Relaxed structures from a DFT study of an O dangling bond (backed by one Si) near the interface of SiO2 on Si0.75Ge0.25(001) strained to Si

They can include metastable forms and reference structures, such as a clean host or a free molecule. Learned potentials proposed many of the starting structures, and made any amorphous part.

A reaction's end (Ge20H6O69Si113), relaxed in HSE06:
208
Lattice="10.8886 0 0 0 10.8886 0 0.5327 0.1803 30.2467" pbc="T T T"
O 2.83 8.2 0.182
O 8.318 2.721 0.301
Si 4.42 4.124 0.619
Si 1.673 7.102 0.61
Si 3.951 9.321 0.647
Si 1.296 1.28 0.712
Si 7.253 1.568 0.801
Si 7.471 7.385 0.795
Si 9.165 9.113 0.767
Si 9.422 3.793 0.892
Si 2.834 5.418 1.85
Si 2.828 0.037 1.983
Si 8.31 5.533 2.02
Si 0.108 8.199 1.983
Si 5.592 8.207 1.961
Si 5.675 2.776 2.062
Si 8.304 10.851 2.117
Si 0.055 2.603 2.183
Si 4.213 1.407 3.333
Si 1.514 4.07 3.315
Si 4.212 6.778 3.269
Si 6.986 4.151 3.421
Si 9.708 6.813 3.397
Si 1.478 9.552 3.355
Si 6.863 9.552 3.422
Si 9.623 1.282 3.534
Si 2.879 2.764 4.716
Si 2.878 8.173 4.66
Si 8.304 8.192 4.723
Si 8.313 2.759 4.786
Ge 0.152 5.407 4.762
Ge 5.528 5.451 4.762
Ge 5.512 10.915 4.793
Ge 0.13 10.819 4.851
Ge 1.542 6.834 6.134
Si 4.158 9.502 6.143
Ge 1.524 1.399 6.156
Ge 6.933 1.412 6.181
Si 4.187 4.079 6.167
Si 9.667 4.061 6.181
Ge 6.948 6.843 6.153
Si 9.612 9.48 6.201
Si 2.869 5.447 7.548
Si 8.308 5.43 7.522
Si 5.545 8.198 7.53
Si 11.006 8.153 7.532
Si 2.849 10.874 7.533
Si 11.015 2.727 7.559
Si 5.549 2.76 7.552
Si 8.294 10.888 7.551
Si 4.186 1.383 8.87
Si 9.637 1.373 8.916
Si 1.512 4.069 8.894
Si 6.952 4.084 8.897
Si 4.205 6.834 8.909
Si 9.651 6.793 8.879
Si 1.479 9.514 8.883
Si 6.917 9.536 8.895
Si 8.294 8.162 10.215
Si 2.881 2.739 10.266
Si 8.298 2.747 10.289
Ge 5.574 5.44 10.284
Ge 11.002 5.406 10.268
Si 2.848 8.202 10.271
Ge 5.525 10.912 10.267
Ge 10.995 10.86 10.289
Si 9.594 9.473 11.638
Ge 1.533 1.369 11.674
Ge 6.889 1.418 11.702
Si 4.217 4.069 11.685
Si 9.651 4.066 11.696
Ge 1.512 6.794 11.67
Ge 6.973 6.833 11.693
Si 4.16 9.569 11.675
Si 11.034 2.721 13.032
Si 10.932 8.108 13.001
Si 5.546 8.238 12.989
Si 8.223 10.819 12.979
Si 2.912 5.432 13.059
Si 8.329 5.429 13.088
Si 2.857 10.901 13.129
Si 5.528 2.784 13.154
Si 9.605 1.293 14.233
Si 1.417 9.432 14.31
Si 1.55 4.055 14.388
Si 4.259 6.89 14.365
Si 6.871 9.526 14.416
Si 6.968 4.135 14.491
Si 9.636 6.804 14.482
Si 4.177 1.419 14.55
Si 10.89 10.758 15.566
Si 8.366 2.647 15.678
Si 2.8 8.161 15.701
Ge 11.084 5.412 15.787
Ge 5.765 5.745 15.831
Si 8.253 8.212 15.789
Si 3.008 2.97 15.927
Ge 5.576 10.919 15.892
O 1.058 0.877 16.308
Si 10.066 3.619 16.948
Si 7.299 1.162 17.138
Si 4.2 4.594 17.059
Si 1.808 6.561 17.106
Si 3.958 9.616 17.087
Si 9.407 9.754 17.056
Si 0.796 2.011 17.432
O 2.3 2.631 17.425
Ge 6.932 7.174 17.498
O 3.013 5.587 17.643
O 8.368 10.902 17.626
H 3.03 10.538 17.795
O 5.017 3.974 18.32
H 9.627 4.003 18.302
O 6.806 2.019 18.435
O 10.016 8.951 18.354
O 1.099 7.147 18.458
Si 5.34 8.571 18.605
O 11.184 1.248 18.764
Si 6.309 3.407 19.097
O 7.535 4.478 19.147
Si 10.624 7.678 19.143
O 9.584 6.425 19.197
Si 8.003 6.025 19.388
O 5.945 9.854 19.447
O 4.748 7.55 19.757
Si 10.938 1.274 20.356
O 5.812 3.125 20.588
H 1.679 5.265 20.604
O 11.05 8.165 20.624
O 9.356 1.225 20.741
O 0.727 2.631 20.878
Si 5.663 10.424 20.941
O 4.66 0.79 20.997
O 7.762 6.318 20.977
O 0.715 10.801 20.95
O 3.255 2.947 21.296
Si 4.599 7.693 21.366
Si 4.723 2.336 21.477
O 1.678 5.023 21.539
O 7.063 10.92 21.539
Si 10.941 9.465 21.585
O 3.065 7.293 21.723
Si 8.611 0.28 21.839
O 4.971 9.213 21.777
O 9.364 9.737 21.825
Si 1.791 3.197 21.968
O 5.543 6.684 22.178
Si 7.032 6.109 22.417
Si 2.391 6.139 22.617
O 6.987 4.556 22.871
O 5.277 2.49 22.985
O 0.786 9.173 22.982
O 8.744 0.953 23.285
O 3.497 5.282 23.358
O 1.515 3.097 23.454
O 1.307 6.711 23.626
O 7.714 6.965 23.607
Si 6.223 3.488 23.836
Si 0.649 8.093 24.17
O 10.009 7.779 24.472
Si 8.126 1.224 24.744
O 7.245 2.577 24.684
O 5.33 4.325 24.886
Si 3.947 5.145 24.904
Si 8.586 7.231 24.945
O 7.224 10.828 25.186
O 4.186 6.641 25.464
O 1.369 8.632 25.484
O 9.366 1.456 25.742
O 2.781 4.415 25.698
O 8.752 5.835 25.754
O 7.96 8.378 25.907
O 5.459 8.893 26.004
H 2.84 10.596 26.096
Si 6.915 9.587 26.185
O 0.792 2.71 26.423
Si 4.579 7.679 26.637
Si 2.151 9.43 26.656
Si 10.195 2.252 26.869
Si 2.064 3.592 26.86
O 9.37 3.615 27.217
Si 9.004 5.197 27.223
O 3.245 8.369 27.251
O 3.174 2.622 27.529
O 5.365 4.146 27.654
O 6.974 10.2 27.689
O 5.411 6.83 27.75
O 1.09 9.936 27.772
O 10.232 6.026 27.908
O 5.404 1.451 27.998
O 1.642 4.702 27.955
O 10.363 1.185 28.091
O 7.642 5.401 28.065
Si 4.603 2.833 28.236
Si 6.057 5.457 28.326
Si 6.18 0.242 28.749
Si 0.59 5.534 28.826
Si 11.04 10.773 28.791
O 9.941 9.764 29.44
O 1.392 6.75 29.53
H 7.732 7.314 29.61
O 5.128 10.201 29.56
O 7.23 0.942 29.747
O 4.424 3.15 29.819
O 10.863 4.538 29.923
O 5.788 5.379 29.932
H 2.388 2.421 30.007
O 1.002 0.358 30.077
